Relaxed structures: Cmcm NbB(010) on Fm-3m MgO(100)

4 cells of NbB(010) on 5 of MgO(100), with [100] along [01-3]; the film is strained by +4.6% and +0.5% in the plane and −0.9% along its normal. The learned potential PET-MAD placed the film on the substrate, for up to three pairs of terminations. DFT then relaxed up to 6 Å on each side of the interface, with the rest of the substrate held and the rest of the film rigid, and the same atoms of each slab alone.

The interface (24 B, 45 Mg, 24 Nb and 45 O atoms), relaxed in r2SCAN+rVV10:
138
Lattice="2.9591 5.9181 0 -5.9181 2.9591 0 0 0 44.8" pbc="T T F"
O -1.482 1.479 7.268
Mg -2.962 2.959 7.284
Mg -0.003 2.959 7.284
O -4.441 4.438 7.268
O -1.482 4.438 7.268
O 1.477 4.438 7.268
Mg -2.962 5.918 7.284
Mg -0.003 5.918 7.284
Mg 2.956 5.918 7.284
O -1.482 7.397 7.268
Mg -1.482 1.479 9.372
O -2.962 2.958 9.391
O -0.003 2.959 9.391
Mg -4.441 4.439 9.372
Mg -1.482 4.439 9.372
Mg 1.477 4.439 9.372
O -2.962 5.918 9.391
O -0.003 5.918 9.391
O 2.956 5.918 9.391
Mg -1.482 7.397 9.372
O -1.481 1.479 11.484
Mg -2.961 2.959 11.466
Mg -0.002 2.959 11.466
O -4.44 4.438 11.484
O -1.481 4.438 11.484
O 1.478 4.438 11.484
Mg -2.961 5.918 11.466
Mg -0.002 5.918 11.466
Mg 2.957 5.918 11.466
O -1.481 7.397 11.484
O 0 0 13.566
Mg -1.48 1.48 13.566
O -2.959 2.959 13.566
O 0 2.959 13.566
Mg -4.439 4.439 13.566
Mg -1.48 4.439 13.566
Mg 1.48 4.439 13.566
O -2.959 5.918 13.566
O 0 5.918 13.566
Mg -1.48 7.398 13.566
Mg 0 0 15.659
O -1.48 1.48 15.659
Mg -2.959 2.959 15.659
Mg 0 2.959 15.659
O -4.439 4.439 15.659
O -1.48 4.439 15.659
O 1.48 4.439 15.659
Mg -2.959 5.918 15.659
Mg 0 5.918 15.659
O -1.48 7.398 15.659
O 0 0 17.751
Mg -1.48 1.48 17.751
O -2.959 2.959 17.751
O 0 2.959 17.751
Mg -4.439 4.439 17.751
Mg -1.48 4.439 17.751
Mg 1.48 4.439 17.751
O -2.959 5.918 17.751
O 0 5.918 17.751
Mg -1.48 7.398 17.751
Mg -0.001 2.974 19.85
O -4.448 4.449 19.848
Mg -2.961 5.918 19.849
O -1.483 1.487 19.854
Mg -5.914 2.961 19.85
Mg -2.973 2.966 19.851
O -1.488 4.438 19.853
O 1.486 4.443 19.85
Mg -0.003 5.911 19.853
O -1.481 7.392 19.854
Mg -1.487 1.5 21.915
O -5.903 2.965 21.945
O -3.002 2.983 21.945
O 0 5.888 21.945
O 0.01 2.997 21.958
Mg -1.507 4.444 21.97
Mg 1.504 4.437 21.96
Mg -4.448 4.473 21.953
O -2.973 5.913 21.975
Mg -1.493 7.371 21.962
O -1.501 1.518 23.892
Mg 0.008 0.079 24.005
Mg -3.027 2.894 24.022
Mg 0.08 5.939 24.012
Mg -0.082 3.011 24.062
O -1.537 4.395 24.133
O -1.458 7.331 24.056
O -4.514 4.506 24.167
O 1.56 4.499 24.175
Mg -2.938 5.888 24.233
Nb 0.849 1.767 26.534
Nb 2.138 4.905 26.515
Nb -1.965 3.44 26.678
Nb -0.729 6.346 26.748
B -2.998 5.668 27.077
B -4.362 2.655 27.289
B -1.367 1.168 27.362
B 0.126 4.125 27.395
B 0.137 0.378 28.311
B 1.617 3.335 28.254
B -2.747 1.89 28.356
B -1.218 4.772 28.466
Nb -3.513 4.082 29.012
Nb -2.06 7.053 28.989
Nb -0.545 2.583 29.081
Nb 0.904 5.582 29.088
Nb 0.178 0.389 30.905
Nb -2.787 1.874 30.91
Nb 1.652 3.349 30.901
Nb -1.308 4.83 30.917
B -0.563 2.607 31.618
B -3.523 4.087 31.618
B 0.916 5.566 31.618
B -2.043 7.046 31.618
B 0.915 1.869 32.679
B -2.044 3.348 32.679
B 2.395 4.828 32.679
B -0.564 6.307 32.679
Nb -1.304 1.13 33.387
Nb -4.263 2.609 33.387
Nb 0.176 4.089 33.387
Nb -2.783 5.568 33.387
Nb 0.916 1.868 35.212
Nb -2.043 3.347 35.212
Nb 2.396 4.827 35.212
Nb -0.563 6.306 35.212
B -1.304 1.128 35.924
B -4.263 2.608 35.924
B 0.176 4.087 35.924
B -2.783 5.567 35.924
B 0.175 0.387 36.959
B -2.784 1.867 36.959
B 1.654 3.346 36.959
B -1.305 4.826 36.959
Nb -0.564 2.608 37.631
Nb -3.523 4.088 37.631
Nb 0.916 5.567 37.631
Nb -2.043 7.047 37.631

The strained slab of Cmcm NbB(010) alone (24 B and 24 Nb atoms), relaxed in r2SCAN+rVV10:
48
Lattice="2.9591 5.9181 0 -5.9181 2.9591 0 0 0 24" pbc="T T F"
Nb 0.848 1.923 6.474
Nb -2.111 3.403 6.474
Nb 2.328 4.883 6.474
Nb -0.631 6.362 6.474
B -1.371 1.184 7.176
B -4.33 2.663 7.176
B 0.108 4.143 7.176
B -2.851 5.622 7.176
B 0.108 0.444 8.172
B -2.851 1.923 8.172
B 1.588 3.403 8.172
B -1.371 4.882 8.172
Nb -0.631 2.663 8.899
Nb -3.59 4.143 8.899
Nb 0.848 5.622 8.899
Nb -2.111 7.102 8.899
Nb 0.108 0.444 10.761
Nb -2.851 1.923 10.761
Nb 1.588 3.403 10.761
Nb -1.371 4.883 10.761
B -0.631 2.663 11.471
B -3.59 4.142 11.471
B 0.848 5.622 11.471
B -2.111 7.101 11.471
B 0.848 1.924 12.532
B -2.111 3.403 12.532
B 2.327 4.883 12.532
B -0.632 6.362 12.532
Nb -1.371 1.185 13.24
Nb -4.331 2.664 13.24
Nb 0.108 4.144 13.24
Nb -2.851 5.623 13.24
Nb 0.849 1.923 15.065
Nb -2.11 3.403 15.065
Nb 2.328 4.882 15.065
Nb -0.631 6.362 15.065
B -1.371 1.183 15.777
B -4.33 2.663 15.777
B 0.108 4.142 15.777
B -2.851 5.622 15.777
B 0.107 0.443 16.811
B -2.852 1.922 16.811
B 1.587 3.402 16.811
B -1.373 4.881 16.811
Nb -0.632 2.664 17.484
Nb -3.591 4.143 17.484
Nb 0.848 5.623 17.484
Nb -2.111 7.102 17.484
